Relaxed structures from a DFT study of Ru(CH2CHCCH2)(PhEt) adsorbed on Ru(10-15)

They can include metastable forms and reference structures, such as a clean host or a free molecule. Learned potentials proposed many of the starting structures, and made any amorphous part.

A slab (C12H15Ru101), relaxed in rev-vdW-DF2 with the first 50 atoms held:
128
Lattice="14.2115 0 0 -6.4626 11.9131 0 0 0 25" pbc="T T F"
Ru 7.378 0.919 6
Ru 6.086 3.301 6
Ru 4.793 5.684 6
Ru 3.501 8.067 6
Ru 2.208 10.449 6
Ru 0.273 0.148 6.134
Ru -1.02 2.53 6.134
Ru -2.312 4.913 6.134
Ru -3.605 7.296 6.134
Ru -4.897 9.678 6.134
Ru 4.793 1.058 6.803
Ru 3.501 3.441 6.803
Ru 2.208 5.824 6.803
Ru 0.916 8.206 6.803
Ru -0.377 10.589 6.803
Ru 11.899 0.287 6.937
Ru 10.607 2.67 6.937
Ru 9.314 5.053 6.937
Ru 8.022 7.435 6.937
Ru 6.729 9.818 6.937
Ru 2.208 1.198 7.607
Ru 0.916 3.581 7.607
Ru -0.377 5.963 7.607
Ru -1.669 8.346 7.607
Ru -2.962 10.729 7.607
Ru 9.314 0.427 7.741
Ru 8.022 2.81 7.741
Ru 6.729 5.192 7.741
Ru 5.437 7.575 7.741
Ru 4.144 9.957 7.741
Ru -0.377 1.338 8.411
Ru -1.669 3.72 8.411
Ru -2.962 6.103 8.411
Ru -4.254 8.485 8.411
Ru -5.547 10.868 8.411
Ru 6.729 0.567 8.544
Ru 5.437 2.949 8.544
Ru 4.144 5.332 8.544
Ru 2.852 7.714 8.544
Ru 1.559 10.097 8.544
Ru 11.25 1.477 9.214
Ru 9.957 3.86 9.214
Ru 8.665 6.242 9.214
Ru 7.372 8.625 9.214
Ru 6.08 11.008 9.214
Ru 4.144 0.706 9.348
Ru 2.852 3.089 9.348
Ru 1.559 5.471 9.348
Ru 0.267 7.854 9.348
Ru -1.026 10.237 9.348
Ru 8.665 1.624 10.011
Ru 7.383 4.005 10.01
Ru 6.088 6.381 10.006
Ru 4.79 8.756 10.013
Ru 3.487 11.146 10.001
Ru 1.565 0.851 10.125
Ru 0.276 3.234 10.127
Ru -1.016 5.617 10.116
Ru -2.308 7.998 10.11
Ru -3.601 10.381 10.116
Ru 6.077 1.759 10.802
Ru 4.796 4.135 10.799
Ru 3.492 6.507 10.79
Ru 2.185 8.891 10.778
Ru 0.909 11.294 10.794
Ru 13.179 0.985 10.926
Ru 11.894 3.363 10.945
Ru 10.589 5.747 10.948
Ru 9.295 8.126 10.937
Ru 8.005 10.518 10.952
Ru 0.888 6.656 11.65
Ru -0.418 9.036 11.62
Ru -1.701 11.423 11.646
Ru 10.547 1.164 11.734
Ru 3.474 1.878 11.655
Ru 9.296 3.495 11.725
Ru 2.175 4.275 11.662
Ru 6.722 8.264 11.711
Ru 5.461 10.606 11.702
Ru 7.998 5.883 11.754
Ru 0.889 2.022 12.319
Ru -0.402 4.459 12.322
Ru -1.709 6.795 12.327
Ru -3.007 9.165 12.331
Ru -4.258 11.533 12.327
Ru 7.963 1.244 12.485
Ru 6.687 3.619 12.476
Ru 5.393 5.985 12.467
Ru 4.13 8.364 12.497
Ru 2.86 10.773 12.511
Ru 12.539 2.207 13.147
Ru 11.302 4.604 13.099
Ru 9.987 6.985 13.091
Ru 8.729 9.346 13.09
Ru 5.471 1.445 13.238
Ru 4.186 3.814 13.231
Ru 2.898 6.155 13.237
Ru 7.375 11.73 13.173
Ru 1.561 8.567 13.28
Ru 0.259 11.003 13.26
Ru 4.706 11.785 13.861
H 5.8 9.255 14.419
C 3.654 9.832 14.381
C 4.771 8.898 14.494
C 1.147 9.973 15.012
H 1.163 11.124 15.006
C 0.113 1.042 15.085
H 1.203 1.091 15.149
C -0.62 2.304 15.086
H 9.5 3.175 15.083
H -2.37 4.471 15.072
C 2.459 9.369 15.095
H -0.039 3.225 15.192
H 4.647 8.092 15.236
C 12.186 2.33 15.377
C 7.202 11.739 15.435
C 11.539 1.077 15.722
H 0.396 9.594 15.714
C 11.526 3.636 15.778
H 7.8 10.881 15.751
C 5.804 11.775 15.806
H 2.611 8.599 15.865
C 10.009 3.611 15.958
H 9.625 4.633 16.091
H 10.542 1.117 16.167
H 5.386 10.934 16.362
H 12.002 3.99 16.714
H 9.723 3.033 16.85

A slab (C12H15Ru101), relaxed in rev-vdW-DF2 with the first 50 atoms held:
128
Lattice="14.2115 0 0 -6.4626 11.9131 0 0 0 25" pbc="T T F"
Ru 7.378 0.919 6
Ru 6.086 3.301 6
Ru 4.793 5.684 6
Ru 3.501 8.067 6
Ru 2.208 10.449 6
Ru 0.273 0.148 6.134
Ru -1.02 2.53 6.134
Ru -2.312 4.913 6.134
Ru -3.605 7.296 6.134
Ru -4.897 9.678 6.134
Ru 4.793 1.058 6.803
Ru 3.501 3.441 6.803
Ru 2.208 5.824 6.803
Ru 0.916 8.206 6.803
Ru -0.377 10.589 6.803
Ru 11.899 0.287 6.937
Ru 10.607 2.67 6.937
Ru 9.314 5.053 6.937
Ru 8.022 7.435 6.937
Ru 6.729 9.818 6.937
Ru 2.208 1.198 7.607
Ru 0.916 3.581 7.607
Ru -0.377 5.963 7.607
Ru -1.669 8.346 7.607
Ru -2.962 10.729 7.607
Ru 9.314 0.427 7.741
Ru 8.022 2.81 7.741
Ru 6.729 5.192 7.741
Ru 5.437 7.575 7.741
Ru 4.144 9.957 7.741
Ru -0.377 1.338 8.411
Ru -1.669 3.72 8.411
Ru -2.962 6.103 8.411
Ru -4.254 8.485 8.411
Ru -5.547 10.868 8.411
Ru 6.729 0.567 8.544
Ru 5.437 2.949 8.544
Ru 4.144 5.332 8.544
Ru 2.852 7.714 8.544
Ru 1.559 10.097 8.544
Ru 11.25 1.477 9.214
Ru 9.957 3.86 9.214
Ru 8.665 6.242 9.214
Ru 7.372 8.625 9.214
Ru 6.08 11.008 9.214
Ru 4.144 0.706 9.348
Ru 2.852 3.089 9.348
Ru 1.559 5.471 9.348
Ru 0.267 7.854 9.348
Ru -1.026 10.237 9.348
Ru 8.666 1.622 9.987
Ru 7.382 4.008 10.02
Ru 6.084 6.387 10.002
Ru 4.797 8.767 10.006
Ru 3.506 11.145 10.02
Ru 1.571 0.848 10.12
Ru 0.268 3.232 10.128
Ru -1.017 5.609 10.136
Ru -2.31 8 10.123
Ru -3.599 10.38 10.111
Ru 6.093 1.76 10.781
Ru 4.781 4.15 10.802
Ru 3.492 6.521 10.793
Ru 2.196 8.9 10.794
Ru 0.908 11.295 10.795
Ru 13.173 0.982 10.936
Ru 11.901 3.372 10.922
Ru 9.294 8.134 10.931
Ru 8.005 10.504 10.935
Ru 10.597 5.73 10.956
Ru 3.465 1.892 11.634
Ru -0.408 9.038 11.643
Ru -1.699 11.412 11.634
Ru 10.601 1.05 11.721
Ru 9.251 3.554 11.735
Ru 2.172 4.259 11.657
Ru 7.99 5.888 11.729
Ru 0.886 6.652 11.656
Ru 6.705 8.259 11.75
Ru 5.417 10.635 11.739
Ru 0.913 1.985 12.327
Ru -1.707 6.84 12.327
Ru -3.01 9.173 12.33
Ru -4.298 11.548 12.333
Ru -0.391 4.425 12.358
Ru 6.664 3.686 12.503
Ru 5.379 6.041 12.464
Ru 4.091 8.392 12.469
Ru 2.833 10.734 12.471
Ru 7.999 1.239 12.595
Ru 12.549 2.148 13.135
Ru 9.991 6.996 13.081
Ru 8.7 9.362 13.083
Ru 7.436 11.712 13.077
Ru 5.409 1.42 13.245
Ru 4.156 3.847 13.246
Ru 11.239 4.572 13.188
Ru 2.894 6.191 13.23
Ru 1.606 8.547 13.23
Ru 0.314 10.912 13.264
Ru 9.96 2.287 13.808
H 7.066 3.742 14.472
C 7.424 0.949 14.569
C 6.118 3.134 14.67
C -1.12 4.239 14.84
H -0.199 4.843 14.776
H -1.575 6.93 15.035
C 6.384 1.773 15.126
C -0.962 2.818 15.081
C 1.247 11.549 15.114
C -2.326 4.933 15.226
H 9.949 6.951 15.161
H 2.298 11.247 15.173
H 0.045 2.433 15.255
H 5.462 3.735 15.327
C 12.105 2.04 15.441
C 10.728 4.114 15.482
C 10.829 2.681 15.69
C -2.203 6.351 15.742
H 12.251 1.022 15.806
H 9.825 4.608 15.845
H 5.852 1.415 16.019
C -3.516 7.081 15.992
H 0.657 11.218 15.987
H -3.36 8.16 16.116
H 10.122 2.202 16.38
H -1.636 6.314 16.693
H 10.169 6.697 16.88

A slab (C12H15Ru101), relaxed in rev-vdW-DF2 with the first 50 atoms held:
128
Lattice="14.2115 0 0 -6.4626 11.9131 0 0 0 25" pbc="T T F"
Ru 7.378 0.919 6
Ru 6.086 3.301 6
Ru 4.793 5.684 6
Ru 3.501 8.067 6
Ru 2.208 10.449 6
Ru 0.273 0.148 6.134
Ru -1.02 2.53 6.134
Ru -2.312 4.913 6.134
Ru -3.605 7.296 6.134
Ru -4.897 9.678 6.134
Ru 4.793 1.058 6.803
Ru 3.501 3.441 6.803
Ru 2.208 5.824 6.803
Ru 0.916 8.206 6.803
Ru -0.377 10.589 6.803
Ru 11.899 0.287 6.937
Ru 10.607 2.67 6.937
Ru 9.314 5.053 6.937
Ru 8.022 7.435 6.937
Ru 6.729 9.818 6.937
Ru 2.208 1.198 7.607
Ru 0.916 3.581 7.607
Ru -0.377 5.963 7.607
Ru -1.669 8.346 7.607
Ru -2.962 10.729 7.607
Ru 9.314 0.427 7.741
Ru 8.022 2.81 7.741
Ru 6.729 5.192 7.741
Ru 5.437 7.575 7.741
Ru 4.144 9.957 7.741
Ru -0.377 1.338 8.411
Ru -1.669 3.72 8.411
Ru -2.962 6.103 8.411
Ru -4.254 8.485 8.411
Ru -5.547 10.868 8.411
Ru 6.729 0.567 8.544
Ru 5.437 2.949 8.544
Ru 4.144 5.332 8.544
Ru 2.852 7.714 8.544
Ru 1.559 10.097 8.544
Ru 11.25 1.477 9.214
Ru 9.957 3.86 9.214
Ru 8.665 6.242 9.214
Ru 7.372 8.625 9.214
Ru 6.08 11.008 9.214
Ru 4.144 0.706 9.348
Ru 2.852 3.089 9.348
Ru 1.559 5.471 9.348
Ru 0.267 7.854 9.348
Ru -1.026 10.237 9.348
Ru 8.67 1.626 9.979
Ru 7.384 4.005 10.007
Ru 6.086 6.388 10.005
Ru 4.795 8.768 10.005
Ru 3.509 11.151 10.011
Ru 1.577 0.849 10.118
Ru 0.272 3.234 10.128
Ru -1.018 5.609 10.133
Ru -2.313 7.999 10.118
Ru -3.598 10.378 10.111
Ru 6.075 1.75 10.791
Ru 4.779 4.142 10.797
Ru 3.494 6.518 10.793
Ru 2.205 8.891 10.795
Ru 0.912 11.293 10.783
Ru 13.172 0.981 10.937
Ru 11.897 3.369 10.922
Ru 9.296 8.132 10.934
Ru 8.003 10.502 10.936
Ru 10.599 5.734 10.956
Ru -0.406 9.028 11.636
Ru -1.699 11.424 11.642
Ru 10.59 1.076 11.744
Ru 3.488 1.881 11.663
Ru 2.172 4.266 11.651
Ru 7.991 5.888 11.732
Ru 0.884 6.653 11.658
Ru 5.414 10.642 11.733
Ru 9.254 3.559 11.751
Ru 6.703 8.262 11.751
Ru 0.932 1.978 12.319
Ru -1.706 6.843 12.322
Ru -3.004 9.174 12.328
Ru -4.298 11.543 12.331
Ru -0.4 4.426 12.359
Ru 7.985 1.267 12.538
Ru 6.65 3.659 12.458
Ru 5.388 6.003 12.47
Ru 4.114 8.365 12.462
Ru 2.835 10.73 12.483
Ru 12.566 2.144 13.137
Ru 9.992 6.992 13.084
Ru 8.7 9.36 13.084
Ru 7.436 11.711 13.077
Ru 4.181 3.822 13.236
Ru 11.244 4.569 13.178
Ru 2.895 6.196 13.231
Ru 1.598 8.52 13.241
Ru 5.471 1.454 13.253
Ru 0.298 10.948 13.269
Ru 9.933 2.353 13.907
H 3.129 10.959 14.411
C 7.875 1.175 14.556
C 2.049 10.632 14.64
H -0.18 5.019 14.728
C -1.047 4.34 14.783
C -0.775 2.931 14.994
H 7.737 3.309 15.004
H 0.267 2.62 15.096
H 9.852 6.8 15.141
H -1.662 6.965 15.059
C 1.222 11.751 15.089
C -2.298 4.927 15.211
C 8.149 2.339 15.308
H 2.103 9.763 15.321
C 12.384 2.065 15.416
C 10.848 4.014 15.55
C 11.079 2.602 15.738
C -2.27 6.345 15.746
H 12.635 1.068 15.785
H 9.942 4.44 15.986
C -3.627 6.998 15.974
H 0.67 11.639 16.032
H -3.538 8.085 16.085
H 8.341 2.241 16.388
H 10.481 2.07 16.482
H -1.723 6.33 16.71
H 10.071 6.598 16.862

A slab (C12H15Ru101), relaxed in rev-vdW-DF2 with the first 50 atoms held:
128
Lattice="14.2115 0 0 -6.4626 11.9131 0 0 0 25" pbc="T T F"
Ru 7.378 0.919 6
Ru 6.086 3.301 6
Ru 4.793 5.684 6
Ru 3.501 8.067 6
Ru 2.208 10.449 6
Ru 0.273 0.148 6.134
Ru -1.02 2.53 6.134
Ru -2.312 4.913 6.134
Ru -3.605 7.296 6.134
Ru -4.897 9.678 6.134
Ru 4.793 1.058 6.803
Ru 3.501 3.441 6.803
Ru 2.208 5.824 6.803
Ru 0.916 8.206 6.803
Ru -0.377 10.589 6.803
Ru 11.899 0.287 6.937
Ru 10.607 2.67 6.937
Ru 9.314 5.053 6.937
Ru 8.022 7.435 6.937
Ru 6.729 9.818 6.937
Ru 2.208 1.198 7.607
Ru 0.916 3.581 7.607
Ru -0.377 5.963 7.607
Ru -1.669 8.346 7.607
Ru -2.962 10.729 7.607
Ru 9.314 0.427 7.741
Ru 8.022 2.81 7.741
Ru 6.729 5.192 7.741
Ru 5.437 7.575 7.741
Ru 4.144 9.957 7.741
Ru -0.377 1.338 8.411
Ru -1.669 3.72 8.411
Ru -2.962 6.103 8.411
Ru -4.254 8.485 8.411
Ru -5.547 10.868 8.411
Ru 6.729 0.567 8.544
Ru 5.437 2.949 8.544
Ru 4.144 5.332 8.544
Ru 2.852 7.714 8.544
Ru 1.559 10.097 8.544
Ru 11.25 1.477 9.214
Ru 9.957 3.86 9.214
Ru 8.665 6.242 9.214
Ru 7.372 8.625 9.214
Ru 6.08 11.008 9.214
Ru 4.144 0.706 9.348
Ru 2.852 3.089 9.348
Ru 1.559 5.471 9.348
Ru 0.267 7.854 9.348
Ru -1.026 10.237 9.348
Ru 8.676 1.624 10.014
Ru 7.381 4.007 10.014
Ru 6.089 6.387 10.014
Ru 4.795 8.768 10.013
Ru 3.501 11.149 10.04
Ru 1.566 0.858 10.115
Ru 0.28 3.226 10.114
Ru -1.012 5.609 10.12
Ru -2.313 7.988 10.106
Ru -3.601 10.383 10.119
Ru 6.079 1.753 10.791
Ru 4.788 4.142 10.796
Ru 3.499 6.528 10.798
Ru 2.193 8.893 10.803
Ru 0.895 11.285 10.794
Ru 13.166 0.98 10.929
Ru 11.881 3.349 10.93
Ru 10.577 5.738 10.927
Ru 9.276 8.12 10.916
Ru 7.98 10.521 10.905
Ru 0.885 6.64 11.637
Ru -0.386 9.047 11.618
Ru -1.708 11.416 11.634
Ru 3.476 1.871 11.655
Ru 2.179 4.276 11.655
Ru 5.417 10.646 11.738
Ru 10.575 1.111 11.75
Ru 9.284 3.492 11.754
Ru 7.996 5.878 11.754
Ru 6.7 8.259 11.757
Ru 0.873 2.037 12.328
Ru -0.426 4.384 12.328
Ru -1.669 6.721 12.345
Ru -4.31 11.563 12.337
Ru -2.988 9.163 12.362
Ru 7.98 1.275 12.463
Ru 6.671 3.617 12.479
Ru 5.386 6.005 12.484
Ru 4.129 8.381 12.47
Ru 2.796 10.771 12.47
Ru 12.591 2.187 13.081
Ru 11.295 4.55 13.07
Ru 9.986 6.892 13.122
Ru 8.654 9.33 13.125
Ru 7.387 11.763 13.09
Ru 5.487 1.436 13.227
Ru 4.191 3.799 13.225
Ru 2.905 6.192 13.231
Ru 1.547 8.564 13.341
Ru 0.273 10.937 13.328
Ru -1.077 8.743 14.07
H -3.82 11.507 14.322
C -3.4 8.735 14.387
C -4.742 10.892 14.566
H -2.126 6.954 14.799
H 1.47 5.6 14.887
C -3.139 7.42 14.937
C -4.466 9.53 14.975
H -5.414 11.47 15.219
C 2.152 9.558 15.274
C 1.474 10.855 15.257
H 2.095 11.751 15.319
H 3.242 9.564 15.361
C 1.452 8.371 15.646
C 0.095 10.945 15.597
H 3.258 7.227 15.811
H -3.548 7.196 15.935
H 9.231 9.137 15.863
H -0.318 11.91 15.899
C 1.617 5.816 15.971
C 0.038 8.479 15.963
C -0.636 9.742 15.958
C 2.227 7.196 16.209
H 2.254 5.025 16.39
H 0.614 5.716 16.415
H -0.415 7.649 16.513
H -1.568 9.857 16.518
H 2.319 7.357 17.302
